Relaxed surfaces of KNdTe2 (R-3m)

Miller indices refer to the conventional cell with roughly a = 4.6 Å, c = 24.6 Å. A slab's termination, or an adsorbate's site, needn't be the most stable one. Unless it was free, the lattice is the bulk crystal's, which may come from another functional.

A (10-14) slab (5 K, 5 Nd and 10 Te atoms), relaxed in r2SCAN:
20
Lattice="4.6141 0 0 0 9.7711 0 0 0 29.2606" pbc="T T F"
Te 0 5.949 7.716
K 2.307 3.228 7.812
Te 0 0.475 8.064
Nd 2.307 8.004 8.194
K 0 5.407 11.249
Te 2.307 8.105 11.244
Nd 0 0.588 11.256
Te 2.307 2.763 11.413
Te 0 0.501 14.467
Nd 2.307 2.707 14.63
K 2.307 7.592 14.63
Te 0 4.912 14.794
Te 2.307 2.65 17.847
K 0 0.007 18.011
Nd 0 4.826 18.005
Te 2.307 7.08 18.017
Nd 2.307 7.18 21.067
Te 0 4.939 21.197
K 2.307 2.186 21.449
Te 0 9.236 21.544

A (10-17) slab (12 K, 12 Nd and 24 Te atoms), relaxed in r2SCAN:
48
Lattice="9.2282 0 0 -2.307 12.4106 0 0 0 31.3834" pbc="T T F"
K 6.92 11.977 7.837
Te 0.008 9.707 8.663
Te 4.607 9.704 8.663
Nd 2.304 7.633 9.393
Nd 6.925 7.631 9.428
Te 0.004 5.499 9.473
Te 4.61 5.524 9.488
K 2.341 3.081 10.432
K 6.886 3.08 10.424
Te 0 0.513 11.193
Te 4.614 0.501 11.246
Nd 0.019 10.767 11.665
Nd 4.595 10.765 11.662
Te 2.306 8.584 12.292
Te 6.923 8.602 12.315
K -0.002 5.986 13.053
K 4.617 5.994 13.061
Te 2.307 3.481 13.942
Te 6.921 3.478 13.93
Nd 4.617 1.296 14.348
Nd -0.003 1.311 14.354
Te -0.01 11.549 14.782
Te 4.624 11.545 14.782
K 2.304 9.008 15.683
K 6.924 9.005 15.7
Te 0.01 6.464 16.601
Te 4.604 6.467 16.602
Nd 2.31 4.291 17.029
Nd 6.918 4.306 17.035
Te 0 2.121 17.442
Te 4.614 2.123 17.453
K 0.002 12.027 18.33
K 4.612 12.019 18.322
Te 2.306 9.41 19.068
Te 6.923 9.428 19.092
Nd -0.019 7.245 19.718
Nd 4.633 7.247 19.721
Te 6.921 5.101 20.137
Te 2.307 5.089 20.191
K -0.034 2.521 20.952
K 4.649 2.521 20.959
Te 2.303 0.103 21.911
Te 6.925 0.078 21.896
Nd 2.303 10.381 21.956
Nd 6.924 10.379 21.991
Te -0.008 8.305 22.72
Te 4.621 8.308 22.72
K 2.308 6.035 23.546

A (0001) slab (4 K, 4 Nd and 8 Te atoms), relaxed in r2SCAN:
16
Lattice="4.6141 0 0 0 7.9918 0 0 0 31.9415" pbc="T T F"
K 0 0.014 8.193
Te 0 2.701 10.093
Te 2.307 6.627 10.09
Nd 2.307 1.359 11.855
Nd 0 5.305 11.883
Te 0 7.987 13.629
Te 2.307 4.001 13.652
K 0 2.641 15.977
K 2.307 6.683 15.964
Te 2.307 1.336 18.313
Te 0 5.323 18.29
Nd 2.307 4.019 20.058
Nd 0 7.965 20.086
Te 2.307 6.623 21.848
Te 0 2.697 21.851
K 2.307 1.318 23.748

A (10-11) slab (8 K, 8 Nd and 16 Te atoms), relaxed in r2SCAN:
32
Lattice="8.6131 0 0 2.4718 8.891 0 0 0 31.3364" pbc="T T F"
K 2.752 8.839 7.815
Te 3.198 1.487 8.614
Te 4.379 5.98 8.642
Nd 5.295 3.337 9.931
Nd 6.561 7.73 9.957
Te 6.778 0.525 10.689
Te 7.949 4.953 10.754
K 1.206 2.105 11.565
K 2.398 6.469 11.577
Te 4.21 3.607 12.771
Te 5.446 8.075 12.775
Nd 5.588 0.839 13.692
Nd 6.805 5.293 13.696
Te 8.047 2.553 14.733
Te 9.295 6.993 14.711
K 2.473 4.099 15.67
K 3.707 8.55 15.667
Te 4.274 1.206 16.603
Te 5.497 5.657 16.625
Nd 6.733 2.919 17.644
Nd 7.988 7.356 17.641
Te 8.111 0.151 18.565
Te 9.346 4.574 18.561
K 2.502 1.653 19.771
K 3.781 6.181 19.759
Te 5.543 3.233 20.647
Te 6.844 7.696 20.582
Nd 7.026 0.421 21.405
Nd 8.231 4.919 21.38
Te 9.123 2.271 22.722
Te 10.413 6.67 22.694
K 3.427 3.81 23.522
